Relaxed structures: P63/mmc AlTi4N3(0001) on R-3 Te4O9(0001)

9 cells of AlTi4N3(0001) on 1 of Te4O9(0001), with [1-210] along [11-20]; the film is strained by +4.1% and +4.1% in the plane and −2.3% along its normal. The learned potential PET-MAD placed the film on the substrate, for up to three pairs of terminations. DFT then relaxed up to 6 Å on each side of the interface, with the rest of the substrate held and the rest of the film rigid, and the same atoms of each slab alone.

The interface (9 Al, 27 N, 72 O, 32 Te and 36 Ti atoms), relaxed in r2SCAN+rVV10:
176
Lattice="9.2981 0 0 -4.649 8.0524 0 0 0 43.2" pbc="T T F"
O 1.53 0.21 7.294
O 8.354 1.224 7.298
O 4.066 6.623 7.296
Te 3.478 0.423 7.571
Te 7.194 2.804 7.574
Te 3.279 4.831 7.572
O -0.548 3.93 7.702
O 1.523 5.611 7.698
O -0.976 6.564 7.701
O 5.541 0.715 8.087
O 2.498 2.897 8.082
O 5.911 4.444 8.087
Te 0.001 0.003 8.417
Te 0.001 5.372 8.908
O 3.242 0.77 9.431
O 7.009 2.426 9.435
O 3.695 4.864 9.431
O 0.484 1.473 9.621
O -3.614 6.903 9.619
O 3.138 7.741 9.625
Te 6.106 0.572 9.904
Te 2.091 2.484 9.901
Te 5.755 5.006 9.904
O 0.901 4.12 10.039
O -1.53 5.22 10.042
O 0.635 6.774 10.043
O 4.01 1.288 12.187
O 6.178 2.829 12.187
O 3.759 3.936 12.187
Te -1.124 3.078 12.354
Te 2.545 5.54 12.354
Te -1.421 7.487 12.354
O 1.516 0.257 12.559
O 8.317 1.185 12.559
O 4.113 6.611 12.559
O 0.93 3.285 12.857
O -2.269 5.605 12.857
O 1.339 7.215 12.857
Te 4.649 2.684 13.304
Te 0 0 13.741
O -1.339 3.522 14.187
O 2.269 5.132 14.187
O -0.93 7.451 14.187
O 5.63 1.499 14.485
O 3.132 2.427 14.485
O 5.185 4.126 14.485
Te 1.421 3.25 14.691
Te -2.545 5.197 14.691
Te 1.124 7.658 14.691
O 0.639 1.396 14.857
O -3.759 6.801 14.857
O 3.12 7.908 14.857
O -0.639 3.972 17
O 1.529 5.513 17
O -0.89 6.62 17
Te 2.545 0.172 17.166
Te 7.877 2.118 17.166
Te 3.525 5.762 17.166
O 4.113 1.242 17.372
O 6.165 2.941 17.372
O 3.668 3.869 17.372
O 7.029 0.236 17.67
O 1.339 1.847 17.67
O 5.579 5.969 17.67
Te 0 5.368 18.117
Te 4.649 2.684 18.553
O -0.93 2.083 19
O 3.31 6.206 19
O -2.38 7.816 19
O 0.981 4.183 19.298
O -1.517 5.111 19.298
O 0.536 6.81 19.298
Te 1.124 2.29 19.504
Te -3.228 5.934 19.504
Te 2.104 7.881 19.504
O 5.539 1.433 19.67
O 3.12 2.539 19.67
O 5.288 4.08 19.67
O 1.539 0.109 21.697
O 8.439 1.273 21.696
O 3.98 6.668 21.698
Te 3.534 0.379 21.991
Te 7.205 2.866 21.99
Te 3.218 4.804 21.991
O -0.458 3.857 22.105
O 1.542 5.726 22.103
O -1.08 6.519 22.114
O 5.537 0.286 22.675
O 2.132 3.118 22.68
O 6.28 4.645 22.673
Te 0.004 0.001 22.814
Te 0.006 5.365 23.248
O 3.116 0.791 23.773
O 7.061 2.301 23.774
O 3.779 4.961 23.775
Te 5.811 0.696 24.553
Te 2.351 2.674 24.556
Te 5.794 4.682 24.552
O 0.716 1.74 24.973
O -3.496 6.565 24.968
O 2.79 7.799 24.968
O 1.424 4.318 25.134
O -1.613 4.665 25.127
O 0.203 7.12 25.129
Al 0.277 1.708 26.756
Al -3.306 6.961 26.753
Al 3.041 7.444 26.754
Al -1.467 4.414 26.883
Al 1.566 4.568 26.888
Al -0.081 7.118 26.885
Al 3.255 1.786 27.107
Al 6.133 1.917 27.108
Al 4.581 4.343 27.106
Ti -4.638 8.049 28.923
Ti 6.192 0.01 29.013
Ti -1.503 2.665 28.986
Ti 1.579 2.689 29.016
Ti 6.204 5.345 29.012
Ti 0.007 5.367 28.975
Ti 3.105 5.403 28.99
Ti -1.573 8.027 28.988
Ti 4.661 2.681 29.181
N 1.55 0.886 30.119
N 7.768 0.888 30.12
N 0.019 3.58 30.121
N -1.542 6.251 30.12
N 1.551 6.266 30.12
N 4.657 6.27 30.119
N 4.644 0.865 30.172
N 3.091 3.601 30.173
N 6.238 3.581 30.172
Ti 0.01 1.779 31.295
Ti 3.093 1.774 31.338
Ti 6.225 1.785 31.339
Ti -1.542 4.463 31.308
Ti 1.563 4.478 31.311
Ti 4.65 4.49 31.339
Ti -3.102 7.159 31.292
Ti 0 7.159 31.31
Ti 3.112 7.162 31.293
N -1.541 2.682 32.527
N 1.558 2.682 32.527
N 4.658 2.682 32.527
N -3.091 5.366 32.527
N 0.009 5.366 32.527
N 3.108 5.366 32.527
N -4.64 8.05 32.527
N -1.541 8.05 32.527
N 1.558 8.05 32.527
Ti 1.556 0.892 33.746
Ti 4.655 0.892 33.746
Ti 7.754 0.892 33.746
Ti 0.006 3.577 33.746
Ti 3.105 3.577 33.746
Ti 6.205 3.577 33.746
Ti -1.544 6.261 33.746
Ti 1.556 6.261 33.746
Ti 4.655 6.261 33.746
N 0.006 1.786 34.926
N 3.106 1.786 34.926
N 6.205 1.786 34.926
N -1.543 4.47 34.926
N 1.556 4.47 34.926
N 4.655 4.47 34.926
N -3.093 7.154 34.926
N 0.006 7.154 34.926
N 3.106 7.154 34.926
Ti -1.538 2.679 35.987
Ti 1.562 2.679 35.987
Ti 4.661 2.679 35.987
Ti -3.087 5.363 35.987
Ti 0.012 5.363 35.987
Ti 3.112 5.363 35.987
Ti -4.637 8.047 35.987
Ti -1.538 8.047 35.987
Ti 1.562 8.047 35.987

The strained slab of P63/mmc AlTi4N3(0001) alone (9 Al, 27 N and 36 Ti atoms), relaxed in r2SCAN+rVV10:
72
Lattice="9.2981 0 0 -4.649 8.0524 0 0 0 22.4" pbc="T T F"
Al 0.011 1.787 6.645
Al 3.109 1.788 6.645
Al 6.208 1.787 6.645
Al -1.539 4.472 6.644
Al 1.56 4.471 6.645
Al 4.659 4.471 6.645
Al -3.09 7.155 6.644
Al 0.01 7.155 6.645
Al 3.108 7.155 6.645
Ti -1.536 2.679 8.808
Ti 1.563 2.679 8.809
Ti 4.662 2.679 8.809
Ti -3.086 5.364 8.809
Ti 0.013 5.363 8.809
Ti 3.113 5.363 8.809
Ti -4.636 8.047 8.809
Ti -1.536 8.048 8.809
Ti 1.563 8.048 8.809
N 1.563 0.889 9.922
N 4.662 0.89 9.923
N 7.762 0.89 9.922
N 0.013 3.574 9.923
N 3.113 3.574 9.923
N 6.212 3.574 9.923
N -1.536 6.258 9.922
N 1.563 6.258 9.923
N 4.662 6.258 9.923
Ti 0.009 1.787 11.114
Ti 3.108 1.787 11.114
Ti 6.208 1.787 11.114
Ti -1.541 4.471 11.114
Ti 1.558 4.471 11.114
Ti 4.658 4.471 11.114
Ti -3.091 7.155 11.114
Ti 0.009 7.155 11.114
Ti 3.108 7.155 11.114
N -1.537 2.68 12.303
N 1.562 2.68 12.303
N 4.661 2.68 12.303
N -3.087 5.364 12.303
N 0.012 5.364 12.303
N 3.112 5.364 12.303
N -4.637 8.048 12.303
N -1.537 8.048 12.303
N 1.562 8.048 12.303
Ti 1.559 0.89 13.522
Ti 4.659 0.89 13.522
Ti 7.758 0.89 13.522
Ti 0.009 3.574 13.522
Ti 3.109 3.574 13.522
Ti 6.208 3.574 13.522
Ti -1.54 6.258 13.522
Ti 1.559 6.258 13.522
Ti 4.659 6.258 13.522
N 0.01 1.784 14.702
N 3.109 1.784 14.702
N 6.208 1.784 14.702
N -1.54 4.468 14.702
N 1.559 4.468 14.702
N 4.659 4.468 14.702
N -3.09 7.152 14.702
N 0.01 7.152 14.702
N 3.109 7.152 14.702
Ti -1.534 2.677 15.763
Ti 1.565 2.677 15.763
Ti 4.665 2.677 15.763
Ti -3.084 5.361 15.763
Ti 0.016 5.361 15.763
Ti 3.115 5.361 15.763
Ti -4.633 8.045 15.763
Ti -1.534 8.045 15.763
Ti 1.565 8.045 15.763
